Relaxed structures from a DFT study of C on Se's site in free-standing monolayer GeSe (puckered)

They can include metastable forms and reference structures, such as a clean host or a free molecule. Learned potentials proposed many of the starting structures, and made any amorphous part.

A slab (CGe50Se49, charge -1, net moment 1 μB), relaxed in HSE06:
100
Lattice="18.9911 0 0 0 23.0254 0 0 0 19" pbc="T T F"
Ge 0.001 4.568 8.123
Ge 3.792 22.897 8.086
Ge 7.59 22.924 8.138
Ge 11.403 22.924 8.138
Ge 15.198 22.896 8.083
Ge 7.573 4.523 8.206
Ge 11.419 4.525 8.206
Ge 3.784 4.571 8.18
Ge 15.208 4.574 8.178
Ge 0 18.354 8.22
Se 1.865 21.205 8.236
Se 5.719 21.16 8.218
Se 13.273 21.159 8.22
Se 17.125 21.202 8.236
Se 5.67 2.807 8.275
Se 9.496 2.81 8.277
Se 13.322 2.809 8.274
Se 1.908 2.884 8.259
Se 17.083 2.885 8.259
Ge 0.001 9.198 8.304
Ge 3.806 9.199 8.317
Ge 7.607 9.188 8.329
Ge 11.385 9.189 8.329
Ge 15.185 9.2 8.317
Ge 0.001 13.794 8.336
Ge 3.805 13.791 8.336
Ge 15.187 13.791 8.337
Ge 3.781 18.394 8.271
Ge 7.599 18.366 8.255
Ge 11.393 18.365 8.255
Ge 15.211 18.392 8.271
Se 9.497 21.206 8.274
Ge 18.988 22.99 8.289
Se 9.496 7.448 8.425
Se 1.905 7.478 8.393
Se 5.707 7.475 8.417
Se 13.284 7.476 8.416
Se 17.086 7.479 8.393
Ge 7.593 13.81 8.351
Ge 11.398 13.81 8.351
Se 1.908 16.627 8.388
Se 9.496 16.616 8.393
Se 17.084 16.626 8.387
Se 5.679 16.66 8.407
Se 13.313 16.658 8.407
Se 1.902 12.065 8.454
Se 5.705 12.063 8.466
Se 9.496 12.089 8.471
Se 13.287 12.064 8.466
Se 17.091 12.066 8.454
C 18.988 0.829 9.999
Se 3.753 0.387 10.511
Se 15.244 0.39 10.508
Se 7.576 0.485 10.586
Se 11.418 0.486 10.586
Ge 1.527 1.927 10.629
Ge 17.459 1.927 10.626
Se 0 5.075 10.606
Se 3.792 5.089 10.649
Se 15.2 5.09 10.648
Se 0.001 18.969 10.646
Ge 5.588 2.152 10.707
Ge 9.497 2.198 10.716
Ge 13.405 2.154 10.706
Se 7.584 5.059 10.67
Se 11.408 5.059 10.67
Se 3.772 19.028 10.705
Se 7.592 18.982 10.684
Se 11.4 18.981 10.685
Se 15.219 19.024 10.705
Ge 9.496 20.705 10.747
Ge 13.309 20.749 10.704
Ge 1.859 20.762 10.701
Ge 5.682 20.752 10.702
Ge 17.132 20.759 10.702
Ge 1.883 6.792 10.823
Ge 5.681 6.794 10.847
Ge 9.496 6.768 10.849
Ge 13.31 6.795 10.846
Ge 17.109 6.793 10.823
Se 0.001 9.743 10.767
Se 3.8 9.743 10.779
Se 7.605 9.75 10.786
Se 15.192 9.744 10.779
Se 11.386 9.75 10.786
Se 0.001 14.384 10.781
Se 3.798 14.383 10.781
Se 7.589 14.401 10.796
Se 11.402 14.4 10.796
Se 15.194 14.383 10.782
Ge 17.093 16.122 10.85
Ge 1.899 11.469 10.901
Ge 5.699 11.471 10.911
Ge 9.496 11.484 10.917
Ge 13.292 11.471 10.911
Ge 17.094 11.47 10.901
Ge 1.899 16.122 10.85
Ge 5.687 16.131 10.867
Ge 9.496 16.137 10.857
Ge 13.305 16.13 10.867

A slab (CGe50Se49, charge -2), relaxed in r2SCAN+rVV10:
100
Lattice="18.8253 0 0 0 23.1651 0 0 0 19" pbc="T T F"
Ge 0.001 4.559 8.077
Ge 3.712 4.582 8.125
Ge 15.114 4.582 8.125
Ge 3.745 23.011 8.058
Ge 15.083 23.011 8.061
Ge 7.527 23.063 8.114
Ge 11.301 23.063 8.115
Se 5.615 2.843 8.242
Se 13.212 2.842 8.243
Se 1.892 2.901 8.157
Se 16.935 2.901 8.158
Ge 7.491 4.56 8.175
Ge 11.336 4.56 8.175
Ge 0.001 18.537 8.24
Se 1.868 21.329 8.214
Se 5.696 21.295 8.219
Se 13.131 21.295 8.22
Se 16.958 21.329 8.216
Ge 0.001 0.14 8.277
Se 9.414 2.863 8.254
Ge 0.001 9.249 8.294
Ge 7.529 9.248 8.334
Ge 11.297 9.248 8.335
Ge 3.755 9.255 8.315
Ge 15.072 9.255 8.316
Ge 7.538 18.465 8.269
Ge 11.289 18.465 8.27
Ge 3.746 18.569 8.294
Ge 15.081 18.569 8.295
Se 9.413 21.351 8.291
Se 1.882 7.537 8.39
Se 5.644 7.541 8.427
Se 9.413 7.519 8.435
Se 13.182 7.541 8.427
Se 16.945 7.537 8.39
Ge 0.001 13.912 8.352
Ge 3.766 13.901 8.357
Ge 7.521 13.909 8.382
Ge 11.306 13.909 8.383
Ge 15.06 13.901 8.357
Se 9.414 16.707 8.432
Se 1.893 16.799 8.416
Se 5.63 16.785 8.442
Se 13.196 16.785 8.443
Se 16.934 16.799 8.417
Se 1.879 12.181 8.486
Se 5.645 12.167 8.5
Se 9.413 12.189 8.506
Se 13.182 12.168 8.5
Se 16.948 12.181 8.486
C 0.002 0.716 10.115
Se 3.724 0.402 10.48
Se 15.104 0.402 10.482
Se 7.511 0.533 10.552
Se 11.316 0.533 10.553
Se 0 5.086 10.612
Se 3.735 5.107 10.626
Se 7.508 5.103 10.642
Se 11.318 5.103 10.643
Se 15.091 5.108 10.626
Ge 1.454 1.855 10.681
Ge 17.376 1.854 10.683
Ge 5.516 2.177 10.673
Ge 9.413 2.234 10.691
Ge 13.311 2.177 10.674
Se 7.533 19.11 10.689
Se 11.294 19.111 10.69
Se 0.001 19.162 10.652
Se 3.743 19.204 10.717
Se 15.084 19.203 10.719
Ge 5.645 20.898 10.705
Ge 13.182 20.899 10.706
Ge 1.832 20.98 10.672
Ge 16.995 20.979 10.673
Ge 1.844 6.798 10.829
Ge 5.599 6.809 10.85
Ge 9.413 6.799 10.849
Ge 16.983 6.798 10.829
Se 0.001 9.818 10.764
Se 3.754 9.82 10.78
Se 7.532 9.823 10.79
Se 11.294 9.824 10.79
Se 15.072 9.82 10.781
Se 0.001 14.534 10.788
Se 3.755 14.515 10.795
Se 7.517 14.501 10.825
Se 11.31 14.501 10.826
Se 15.072 14.515 10.796
Ge 9.413 20.831 10.762
Ge 13.227 6.809 10.85
Ge 1.873 11.543 10.926
Ge 5.638 11.541 10.937
Ge 13.189 11.541 10.937
Ge 16.953 11.543 10.926
Ge 9.413 11.552 10.942
Ge 9.413 16.232 10.892
Ge 1.883 16.273 10.868
Ge 5.636 16.25 10.893
Ge 13.19 16.25 10.894
Ge 16.944 16.273 10.868

A slab (CGe50Se49, charge -2), relaxed in r2SCAN+rVV10:
100
Lattice="18.8253 0 0 0 23.1651 0 0 0 19" pbc="T T F"
Se 2.039 21.322 7.799
Se 5.833 21.297 8.245
Ge 3.935 23.058 8.169
Ge 11.31 18.314 8.3
Ge 7.58 18.411 8.328
Ge 18.804 18.62 8.312
Se 16.86 21.361 8.273
Ge 0.079 23.049 8.319
Ge 7.653 23.062 8.268
Ge 11.363 23.051 8.33
Ge 15.022 23.066 8.264
Ge 3.792 18.622 8.367
Se 9.507 21.334 8.424
Se 16.916 2.879 8.537
Se 13.152 2.968 8.532
Ge 0.095 4.44 8.473
Ge 7.432 4.598 8.55
Ge 11.26 4.687 8.49
Ge 15.058 4.657 8.471
Ge 0.023 13.894 8.495
Ge 3.741 13.885 8.486
Ge 7.492 13.876 8.515
Ge 11.296 13.909 8.541
Ge 15.088 13.908 8.523
Se 9.425 16.588 8.467
Se 13.201 16.629 8.462
Se 5.637 16.773 8.5
Se 16.988 16.813 8.511
Se 1.884 16.901 8.498
Ge 15.066 18.53 8.467
Se 13.19 21.318 8.485
Se 5.591 2.818 8.646
Se 9.392 2.946 8.565
Ge 0.015 9.239 8.597
Ge 3.736 9.217 8.614
Ge 7.454 9.236 8.602
Ge 11.256 9.286 8.586
Ge 15.072 9.286 8.576
Ge 3.542 4.338 8.671
Se 9.37 7.548 8.73
Se 16.94 7.54 8.712
Se 13.165 7.573 8.694
Se 1.882 12.142 8.681
Se 5.597 12.147 8.683
Se 9.38 12.15 8.659
Se 13.211 12.168 8.676
Se 16.974 12.166 8.683
Se 1.871 7.499 8.761
Se 5.594 7.478 8.765
Se 1.719 2.616 8.996
Ge 1.713 21.233 10.257
C 0.276 22.737 10.323
Se 3.817 0.123 10.653
Se 7.607 0.436 10.744
Se 15.081 0.516 10.749
Se 7.574 19.026 10.732
Se 11.299 18.958 10.734
Se 3.75 19.335 10.745
Se 0.049 19.381 10.692
Se 11.328 0.524 10.775
Ge 5.658 20.95 10.756
Ge 17.449 21.549 10.773
Ge 13.199 2.237 10.95
Ge 16.952 2.233 10.933
Se 18.774 5.125 10.929
Se 15.045 5.168 10.946
Se 7.482 14.521 10.938
Se 0.043 14.578 10.902
Se 3.734 14.592 10.895
Se 15.122 14.579 10.943
Ge 13.222 16.323 10.948
Se 15.065 18.971 10.868
Ge 13.245 20.631 10.948
Ge 9.453 20.687 10.878
Ge 5.533 1.928 11.012
Ge 9.416 2.201 10.974
Se 7.495 5.131 11.013
Se 11.278 5.196 10.964
Se -0.002 9.864 11.039
Se 7.491 9.877 11.034
Se 11.283 9.898 11.023
Se 15.071 9.879 11.021
Se 11.309 14.49 10.958
Ge 9.414 16.222 10.955
Ge 5.634 16.314 10.96
Ge 16.983 16.336 10.968
Ge 1.886 16.357 10.952
Se 3.722 5.089 11.08
Ge 13.177 6.908 11.122
Ge 16.947 6.872 11.139
Se 3.74 9.854 11.051
Ge 1.874 11.599 11.138
Ge 5.608 11.603 11.139
Ge 9.382 11.628 11.108
Ge 13.185 11.624 11.12
Ge 16.956 11.61 11.133
Ge 0.677 1.241 11.165
Ge 1.839 6.811 11.192
Ge 5.583 6.825 11.201
Ge 9.364 6.882 11.16

A slab (CGe50Se49, charge -2, net moment 2 μB), relaxed in r2SCAN+rVV10:
100
Lattice="18.8253 0 0 0 23.1651 0 0 0 19" pbc="T T F"
Se 2.073 21.262 7.808
Se 16.864 21.276 8.189
Ge 3.92 23.059 8.181
Ge 15.069 23.051 8.214
Ge 11.324 18.331 8.321
Ge 7.587 18.389 8.33
Ge 0.02 18.602 8.327
Se 5.787 21.285 8.296
Ge 0.088 22.958 8.251
Ge 7.612 23.052 8.289
Ge 11.369 23.066 8.317
Ge 0.083 4.515 8.422
Ge 15.024 4.722 8.428
Ge 3.822 18.55 8.405
Se 9.499 21.346 8.417
Se 9.371 2.93 8.543
Se 13.155 2.978 8.479
Se 16.898 2.973 8.451
Ge 7.415 4.592 8.535
Ge 11.242 4.672 8.469
Ge 0.019 13.904 8.517
Ge 3.762 13.896 8.52
Ge 15.085 13.918 8.545
Se 9.435 16.613 8.505
Se 13.195 16.627 8.479
Se 5.687 16.697 8.475
Se 1.904 16.834 8.489
Se 16.998 16.816 8.522
Ge 15.077 18.542 8.482
Se 13.21 21.343 8.492
Se 5.572 2.814 8.618
Ge 3.531 4.348 8.637
Ge 3.746 9.243 8.622
Ge 7.46 9.239 8.62
Ge 0.014 9.271 8.599
Ge 11.243 9.296 8.61
Ge 15.053 9.299 8.576
Ge 7.513 13.876 8.556
Ge 11.296 13.894 8.564
Se 1.874 7.531 8.74
Se 9.367 7.544 8.735
Se 13.15 7.576 8.683
Se 16.934 7.57 8.692
Se 9.397 12.122 8.682
Se 1.888 12.158 8.695
Se 5.618 12.151 8.711
Se 13.208 12.174 8.697
Se 16.963 12.168 8.693
Se 5.592 7.487 8.762
Se 1.671 2.649 8.902
C 0.305 22.697 10.22
Ge 1.71 21.266 10.276
Se 3.756 0.179 10.661
Se 15.161 0.569 10.688
Se 7.596 19.041 10.746
Se 0.085 19.361 10.7
Ge 17.468 21.548 10.686
Se 7.587 0.438 10.758
Se 11.343 0.548 10.754
Ge 17 2.344 10.847
Se 11.311 18.996 10.75
Se 3.826 19.131 10.792
Ge 5.66 20.815 10.795
Ge 13.242 2.252 10.895
Se 11.275 5.17 10.946
Se 15.045 5.167 10.916
Se 18.766 5.157 10.897
Se 0.038 14.57 10.924
Se 3.753 14.597 10.93
Se 15.064 18.968 10.884
Ge 9.471 20.729 10.871
Ge 5.522 1.946 10.993
Ge 9.41 2.208 10.958
Se 7.48 5.114 11
Se 15.063 9.872 11.026
Se 18.822 9.87 11.047
Se 7.509 14.505 10.974
Se 11.317 14.482 10.983
Se 15.124 14.591 10.963
Ge 9.427 16.2 10.997
Ge 5.646 16.331 10.954
Ge 13.225 16.33 10.961
Ge 16.993 16.344 10.98
Ge 1.893 16.355 10.952
Ge 13.27 20.655 10.962
Ge 0.747 1.246 11.084
Se 3.7 5.084 11.052
Ge 13.166 6.899 11.106
Ge 16.931 6.89 11.118
Se 3.742 9.859 11.064
Se 7.496 9.86 11.058
Se 11.289 9.878 11.053
Ge 9.388 11.612 11.132
Ge 13.182 11.613 11.143
Ge 16.947 11.61 11.141
Ge 1.838 6.83 11.167
Ge 5.57 6.813 11.192
Ge 9.36 6.855 11.158
Ge 1.875 11.607 11.151
Ge 5.622 11.598 11.163

A slab (CGe50Se49, charge +2), relaxed in HSE06:
100
Lattice="18.9911 0 0 0 23.0254 0 0 0 19" pbc="T T F"
Se 16.972 3.241 7.684
Ge 0.075 22.812 7.978
Ge 14.95 4.849 8.183
Ge 0.027 4.667 8.283
Ge 3.856 22.787 8.251
Se 1.43 2.471 8.438
Se 13.274 2.91 8.381
Ge 11.316 4.598 8.371
Ge 7.612 22.942 8.446
Ge 15.36 22.924 8.368
Ge 11.47 0.027 8.532
Ge 7.665 4.708 8.529
Se 17.095 7.446 8.55
Ge 15.195 9.243 8.542
Ge 0.01 18.281 8.549
Se 1.929 21.121 8.539
Se 9.46 2.86 8.561
Se 5.626 3.168 8.639
Se 5.628 7.368 8.553
Se 1.831 7.562 8.619
Se 13.236 7.589 8.556
Ge 3.777 9.228 8.622
Ge 7.637 9.223 8.619
Ge 11.368 9.348 8.586
Ge 18.906 9.297 8.55
Ge 15.169 13.819 8.648
Ge 3.823 18.348 8.625
Ge 11.393 18.303 8.638
Ge 15.191 18.283 8.615
Se 5.781 21.118 8.602
Ge 4.021 5.11 8.69
Se 9.508 7.535 8.664
Se 9.438 11.996 8.716
Se 13.298 12.022 8.732
Se 17.071 12.092 8.725
Ge 3.797 13.737 8.671
Ge 7.541 13.728 8.712
Ge 11.383 13.746 8.666
Ge 0.013 13.786 8.662
Se 17.086 16.544 8.748
Ge 7.647 18.345 8.657
Se 17.151 21.189 8.702
Se 9.57 21.316 8.721
Se 5.656 11.936 8.822
Se 1.907 12 8.776
Se 1.932 16.587 8.768
Se 5.734 16.639 8.828
Se 13.271 16.568 8.811
Se 13.417 21.369 8.807
Se 9.517 16.565 8.862
C 0.268 1.212 9.483
Ge 17.584 2.241 9.773
Se 3.76 0.468 10.663
Se 15.742 1.03 10.721
Se 18.482 4.335 10.749
Se 15.072 5.15 10.694
Se 7.523 0.642 10.878
Se 11.505 0.733 10.944
Ge 1.595 1.864 10.915
Ge 13.386 2.537 10.853
Se 11.415 5.113 10.857
Ge 17.094 6.594 10.913
Ge 5.561 2.28 11.042
Ge 9.474 2.356 11.032
Se 7.637 5.197 11.013
Ge 13.243 6.918 10.988
Se 15.211 9.68 11.022
Se 18.903 9.757 11.031
Se 0.021 18.911 10.994
Ge 1.878 20.712 11.04
Se 3.756 5.418 11.14
Ge 9.563 6.884 11.119
Ge 5.819 7 11.083
Ge 2.069 7.32 11.087
Se 7.573 9.638 11.093
Se 11.394 9.755 11.074
Se 11.374 14.202 11.146
Se 0.014 14.295 11.128
Se 3.808 14.313 11.122
Se 15.181 14.306 11.13
Se 15.226 18.906 11.073
Se 3.79 19.016 11.066
Se 7.65 19.013 11.088
Se 11.441 19.024 11.073
Ge 5.722 20.741 11.105
Se 3.697 9.532 11.162
Ge 1.826 11.426 11.225
Ge 5.7 11.359 11.245
Ge 9.504 11.466 11.18
Ge 13.334 11.455 11.19
Ge 17.023 11.505 11.176
Se 7.571 14.262 11.179
Ge 17.099 16.041 11.223
Ge 1.909 16.054 11.237
Ge 17.133 20.632 11.167
Ge 9.537 20.758 11.195
Ge 5.697 16.048 11.281
Ge 9.5 15.97 11.316
Ge 13.262 15.994 11.273
Ge 13.375 20.678 11.257

A slab (CGe50Se49, charge +2), relaxed in HSE06:
100
Lattice="18.9911 0 0 0 23.0254 0 0 0 19" pbc="T T F"
Ge 0.005 13.698 8.033
Ge 3.792 13.7 8.024
Ge 7.6 13.69 7.997
Ge 11.406 13.689 7.991
Ge 15.209 13.689 8.01
Ge 0.019 18.395 8.037
Se 5.666 16.688 8.148
Se 9.507 16.676 8.13
Se 13.344 16.706 8.147
Ge 3.774 18.392 8.071
Ge 7.6 18.407 8.058
Ge 11.408 18.414 8.061
Ge 15.232 18.424 8.089
Ge 11.347 0.055 8.244
Ge 0.015 9.055 8.214
Ge 3.765 9.07 8.194
Ge 7.543 9.094 8.174
Ge 11.422 9.078 8.159
Ge 15.241 9.071 8.179
Se 1.898 11.971 8.196
Se 5.695 11.972 8.18
Se 9.504 11.953 8.163
Se 13.306 11.962 8.172
Se 17.105 11.962 8.187
Se 1.888 16.659 8.18
Se 17.124 16.687 8.186
Ge 7.641 0.07 8.274
Ge 14.986 0.159 8.321
Ge 11.352 4.715 8.343
Se 13.343 7.325 8.332
Se 9.474 7.384 8.287
Se 9.488 21.33 8.33
Se 13.253 21.344 8.339
Se 5.733 21.357 8.342
Se 5.673 2.907 8.425
Se 9.475 2.959 8.421
Se 13.254 2.96 8.414
Ge 15.179 4.626 8.419
Ge 7.592 4.683 8.374
Se 1.9 7.31 8.43
Se 5.649 7.332 8.371
Se 17.118 7.324 8.411
Se 17.08 21.64 8.423
Ge 4.042 0.196 8.467
Se 1.942 2.824 8.476
Se 17.137 2.796 8.519
Ge 0.047 4.537 8.489
Ge 3.777 4.594 8.503
Se 1.834 21.888 8.662
C 1.032 0.306 9.547
Ge 18.152 0.389 9.634
Se 7.601 14.337 10.449
Se 11.409 14.338 10.442
Se 0.004 14.305 10.501
Se 3.8 14.32 10.487
Se 15.207 14.322 10.47
Se 7.605 18.898 10.545
Se 0.027 19.037 10.515
Se 0.006 9.747 10.639
Se 7.592 9.734 10.612
Se 11.406 9.703 10.599
Se 15.201 9.74 10.613
Se 3.799 9.756 10.624
Ge 9.507 11.454 10.645
Ge 1.898 16.03 10.638
Ge 17.106 16.034 10.642
Ge 5.699 16.051 10.604
Ge 9.505 16.066 10.582
Ge 13.311 16.054 10.598
Se 11.402 18.909 10.553
Se 3.795 18.955 10.563
Se 15.22 18.958 10.579
Se 7.62 0.608 10.749
Se 11.341 0.6 10.713
Ge 1.899 11.489 10.681
Ge 5.695 11.488 10.664
Ge 13.302 11.463 10.653
Ge 17.098 11.48 10.671
Se 14.967 0.632 10.816
Ge 1.781 1.682 10.819
Se 7.597 5.22 10.832
Se 11.373 5.243 10.806
Ge 13.314 6.921 10.841
Ge 9.478 6.992 10.8
Ge 5.743 20.646 10.778
Ge 9.498 20.629 10.766
Ge 13.265 20.656 10.775
Ge 17.071 20.66 10.838
Se 4.021 0.546 10.926
Ge 9.484 2.345 10.885
Ge 5.802 2.406 10.93
Ge 13.129 2.412 10.891
Se 0.013 5.118 10.901
Se 3.799 5.145 10.926
Se 15.202 5.117 10.856
Ge 1.892 6.885 10.935
Ge 5.675 6.931 10.886
Ge 17.113 6.87 10.911
Ge 16.967 2.132 11.009
Ge 1.966 20.643 10.981

A slab (CGe50Se49, charge +1, net moment 1 μB), relaxed in HSE06:
100
Lattice="18.9911 0 0 0 23.0254 0 0 0 19" pbc="T T F"
Ge 0 13.751 8.143
Ge 3.81 13.753 8.13
Ge 7.598 13.772 8.118
Ge 11.393 13.771 8.118
Ge 15.181 13.753 8.13
Ge 0 9.128 8.168
Ge 3.814 9.132 8.182
Ge 7.611 9.122 8.192
Ge 11.379 9.122 8.192
Ge 15.177 9.132 8.182
Se 1.907 12.023 8.24
Se 5.712 12.026 8.245
Se 9.496 12.046 8.244
Se 13.279 12.025 8.245
Se 17.084 12.023 8.241
Ge 0 18.344 8.199
Ge 3.772 18.392 8.206
Ge 15.22 18.392 8.207
Ge 7.591 18.468 8.195
Ge 11.4 18.468 8.195
Ge 7.586 0.031 8.307
Ge 11.407 0.03 8.307
Ge 3.815 0.089 8.301
Ge 15.176 0.085 8.299
Se 1.904 2.921 8.34
Se 17.086 2.922 8.342
Ge 7.585 4.504 8.289
Ge 11.406 4.507 8.291
Ge 0 4.63 8.25
Ge 3.806 4.592 8.268
Ge 15.186 4.595 8.271
Se 1.909 7.401 8.31
Se 5.711 7.404 8.335
Se 9.495 7.375 8.346
Se 13.28 7.403 8.335
Se 17.083 7.401 8.311
Se 1.901 16.626 8.281
Se 17.091 16.626 8.281
Se 5.685 16.715 8.268
Se 9.495 16.732 8.263
Se 13.307 16.715 8.267
Se 5.668 21.315 8.316
Se 9.496 21.321 8.335
Se 13.323 21.312 8.316
Se 5.662 2.785 8.387
Se 9.496 2.773 8.398
Se 13.329 2.79 8.39
Se 1.849 21.335 8.38
Se 17.142 21.333 8.38
Ge -0.001 22.717 8.978
C -0.001 1.043 10.175
Se 0 9.742 10.622
Se 3.806 9.744 10.636
Se 11.382 9.75 10.641
Se 15.185 9.744 10.636
Se 7.608 9.75 10.641
Se 0 14.305 10.617
Se 3.816 14.324 10.6
Se 15.175 14.325 10.6
Se 7.601 14.372 10.58
Se 11.39 14.373 10.58
Se 3.712 0.483 10.736
Se 15.279 0.482 10.734
Ge 1.599 2.119 10.746
Ge 17.391 2.118 10.747
Se 0 5.129 10.715
Se 3.8 5.14 10.721
Se 7.586 5.096 10.735
Se 11.405 5.098 10.737
Se 15.192 5.143 10.724
Ge 1.903 11.473 10.702
Ge 5.706 11.478 10.71
Ge 9.495 11.491 10.71
Ge 13.285 11.478 10.71
Ge 17.089 11.473 10.703
Ge 1.904 16.033 10.735
Ge 17.088 16.033 10.735
Ge 5.696 16.082 10.717
Ge 9.495 16.114 10.707
Ge 13.295 16.083 10.717
Se 0 18.89 10.681
Se 15.203 18.95 10.681
Se 3.788 18.951 10.68
Se 7.581 19.005 10.658
Se 11.41 19.004 10.659
Se 7.564 0.516 10.778
Se 11.428 0.516 10.777
Ge 9.495 6.824 10.814
Ge 1.9 6.871 10.79
Ge 5.697 6.861 10.81
Ge 13.293 6.863 10.811
Ge 17.093 6.872 10.79
Ge 5.679 20.744 10.774
Ge 9.496 20.733 10.79
Ge 13.313 20.743 10.775
Ge 5.607 2.232 10.864
Ge 9.496 2.238 10.872
Ge 13.385 2.232 10.865
Ge 1.897 20.618 10.882
Ge 17.095 20.617 10.882

A slab (CGe50Se49, charge +1, net moment 1 μB), relaxed in HSE06:
100
Lattice="18.9911 0 0 0 23.0254 0 0 0 19" pbc="T T F"
Se 17 3.226 7.871
Ge 0.052 22.898 7.965
Ge 0.039 4.723 8.13
Ge 15.313 22.878 8.149
Ge 15.021 4.85 8.195
Ge 3.812 22.9 8.244
Se 13.313 2.93 8.333
Ge 11.375 4.618 8.335
Ge 11.47 0.014 8.369
Ge 15.164 9.312 8.443
Ge 0.021 18.307 8.398
Ge 15.2 18.323 8.444
Se 1.917 21.189 8.444
Ge 7.605 23.011 8.366
Se 9.505 2.875 8.497
Se 5.67 3.085 8.528
Ge 7.68 4.688 8.483
Se 5.592 7.269 8.52
Se 13.265 7.573 8.538
Se 17.076 7.575 8.48
Ge 7.577 9.118 8.512
Ge 3.781 9.183 8.487
Ge 11.37 9.291 8.514
Ge 18.971 9.318 8.463
Ge 0.029 13.808 8.499
Ge 3.838 13.789 8.527
Ge 7.578 13.772 8.545
Ge 11.341 13.757 8.517
Ge 15.169 13.812 8.499
Ge 3.82 18.395 8.48
Ge 7.633 18.421 8.504
Ge 11.412 18.391 8.482
Se 5.743 21.223 8.504
Se 17.167 21.185 8.513
Se 9.54 21.336 8.547
Se 13.363 21.278 8.519
Se 1.375 2.537 8.56
Ge 3.99 4.965 8.579
Se 1.852 7.54 8.573
Se 9.498 7.48 8.575
Se 9.441 11.997 8.63
Se 1.935 12.06 8.612
Se 13.263 12.055 8.602
Se 17.09 12.096 8.591
Se 1.948 16.618 8.602
Se 13.277 16.626 8.636
Se 17.093 16.579 8.57
Se 5.709 12.031 8.689
Se 5.733 16.695 8.659
Se 9.521 16.677 8.673
C 0.235 1.213 9.545
Ge 17.513 2.184 10.008
Se 15.543 0.738 10.531
Se 18.89 5.078 10.618
Se 3.745 0.507 10.679
Se 15.206 5.149 10.684
Se 7.562 0.635 10.808
Se 11.542 0.65 10.803
Ge 13.476 2.406 10.779
Se 11.437 5.127 10.814
Se 0.02 18.919 10.842
Ge 9.545 2.317 10.949
Ge 17.078 6.878 10.895
Se 15.193 9.782 10.917
Se 18.968 9.796 10.933
Se 15.229 18.95 10.894
Se 3.788 19.042 10.927
Se 7.639 19.064 10.942
Se 11.447 19.076 10.919
Ge 1.866 20.721 10.924
Ge 1.548 1.84 10.995
Ge 5.598 2.305 10.953
Se 3.715 5.166 11.017
Se 7.62 5.155 10.963
Ge 1.755 6.862 10.999
Ge 5.691 6.872 11.041
Ge 9.55 6.874 11.036
Ge 13.319 6.877 10.968
Se 7.545 9.6 10.96
Se 3.781 9.682 10.952
Se 11.38 9.751 10.988
Se 0.022 14.342 10.959
Se 11.365 14.301 10.977
Se 15.181 14.339 10.966
Se 3.828 14.365 10.98
Se 7.605 14.374 10.997
Ge 17.102 16.074 11.042
Ge 13.381 20.746 10.994
Ge 17.137 20.657 10.981
Ge 5.709 20.782 10.992
Ge 9.536 20.804 11.02
Ge 5.685 11.393 11.129
Ge 9.441 11.409 11.084
Ge 1.907 11.48 11.064
Ge 13.293 11.51 11.063
Ge 17.075 11.541 11.051
Ge 13.269 16.049 11.094
Ge 1.921 16.091 11.07
Ge 5.713 16.111 11.114
Ge 9.508 16.085 11.126

A slab (CGe50Se49, charge +1, net moment 1 μB), relaxed in HSE06:
100
Lattice="18.9911 0 0 0 23.0254 0 0 0 19" pbc="T T F"
Se 17.064 3.004 7.982
Ge 0.078 4.695 8.063
Ge 15.105 4.678 8.094
Se 1.937 2.94 8.208
Ge 7.566 4.503 8.249
Ge 11.353 4.535 8.222
Ge 3.846 4.607 8.162
Ge 3.823 0.046 8.292
Ge 11.412 0.023 8.324
Ge 15.185 0.047 8.251
Se 13.301 2.823 8.268
Se 17.077 7.477 8.336
Ge 0.006 9.197 8.283
Ge 3.81 9.181 8.331
Ge 7.609 9.178 8.338
Ge 11.358 9.171 8.327
Ge 15.16 9.202 8.297
Ge 7.597 23.022 8.324
Se 5.666 2.77 8.36
Se 9.48 2.779 8.365
Se 1.895 7.443 8.374
Se 9.484 7.411 8.412
Se 5.711 7.462 8.408
Se 13.267 7.456 8.392
Ge 0.006 13.758 8.404
Ge 3.819 13.759 8.401
Ge 7.593 13.772 8.396
Ge 11.381 13.782 8.391
Ge 15.174 13.761 8.394
Ge -0.001 18.283 8.391
Ge 15.221 18.323 8.395
Ge 3.773 18.371 8.421
Ge 11.416 18.441 8.405
Ge 7.602 18.469 8.41
Se 5.671 21.282 8.426
Se 1.917 12.038 8.503
Se 5.712 12.025 8.525
Se 13.266 12.041 8.504
Se 17.083 12.039 8.487
Se 9.488 12.056 8.524
Se 17.09 16.574 8.542
Se 5.697 16.72 8.547
Se 13.3 16.672 8.539
Se 1.843 21.275 8.474
Se 9.526 21.305 8.465
Se 13.358 21.323 8.465
Se 17.125 21.281 8.472
Se 1.91 16.599 8.551
Se 9.506 16.737 8.555
Ge -0.002 22.648 9.012
C 0.018 1.087 10.058
Ge 17.367 2.113 10.211
Ge 1.607 2.205 10.625
Se 18.929 5.024 10.557
Se 3.785 5.106 10.639
Se 15.211 5.075 10.573
Se 3.67 0.545 10.704
Se 15.365 0.695 10.682
Ge 13.343 2.42 10.745
Se 7.569 5.071 10.706
Se 11.405 5.058 10.688
Se 7.562 0.561 10.777
Se 11.465 0.627 10.766
Ge 5.596 2.274 10.835
Ge 9.479 2.304 10.846
Ge 1.863 6.777 10.806
Ge 13.306 6.8 10.827
Ge 17.091 6.812 10.761
Se 3.793 9.67 10.807
Se 7.609 9.682 10.814
Se 11.378 9.684 10.798
Se 15.181 9.69 10.772
Se 18.986 9.689 10.759
Se 15.21 18.96 10.85
Ge 5.674 6.829 10.851
Ge 9.479 6.788 10.851
Ge 1.896 11.408 10.949
Ge 17.085 11.415 10.933
Se 0.004 14.288 10.877
Se 3.826 14.325 10.865
Se 15.173 14.301 10.863
Se 7.6 14.381 10.851
Se 11.385 14.366 10.852
Se 18.986 18.912 10.857
Se 3.788 19.004 10.87
Se 7.593 19.091 10.852
Se 11.44 19.073 10.852
Ge 5.68 20.814 10.904
Ge 9.514 20.813 10.935
Ge 13.344 20.767 10.936
Ge 5.7 11.396 10.975
Ge 9.493 11.421 10.974
Ge 13.279 11.412 10.95
Ge 1.906 16.016 11.014
Ge 17.087 16.003 11.01
Ge 5.697 16.087 11.005
Ge 9.499 16.108 11.003
Ge 13.299 16.059 11.001
Ge 1.891 20.649 11.018
Ge 17.096 20.618 11.015
